Relaxed structures: Pmmn CuTe(001) on I4/mmm Bi2O2Se(101)

4 cells of CuTe(001) on 2 of Bi2O2Se(101), with [010] along [010]; the film is strained by +0.4% and −2.5% in the plane and +1.0% along its normal. The learned potential PET-MAD placed the film on the substrate, for up to three pairs of terminations. DFT then relaxed up to 6 Å on each side of the interface, with the rest of the substrate held and the rest of the film rigid, and the same atoms of each slab alone.

The strained slab of Pmmn CuTe(001) alone (16 Cu and 16 Te atoms), relaxed in r2SCAN+rVV10:
32
Lattice="3.8845 0 0 0 12.8263 0 0 0 24" pbc="T T F"
Te 1.914 0.008 6.563
Te 1.913 3.214 6.564
Te 1.913 6.42 6.559
Te 1.913 9.625 6.566
Cu 3.856 0.006 8.248
Cu 3.856 3.217 8.248
Cu 3.856 6.417 8.244
Cu 3.855 9.625 8.25
Cu 1.914 1.61 8.723
Cu 1.913 4.821 8.725
Cu 1.913 8.017 8.723
Cu 1.913 11.232 8.725
Te 3.856 1.613 10.404
Te 3.856 4.817 10.406
Te 3.856 8.022 10.404
Te 3.856 11.229 10.405
Te 1.916 0.011 13.575
Te 1.916 3.218 13.575
Te 1.916 6.424 13.575
Te 1.916 9.631 13.575
Cu 3.859 0.017 15.271
Cu 3.859 3.223 15.271
Cu 3.859 6.43 15.271
Cu 3.859 9.636 15.271
Cu 1.916 1.617 15.751
Cu 1.916 4.823 15.751
Cu 1.916 8.03 15.751
Cu 1.916 11.236 15.751
Te 3.856 1.612 17.454
Te 3.856 4.819 17.454
Te 3.856 8.025 17.454
Te 3.856 11.232 17.454
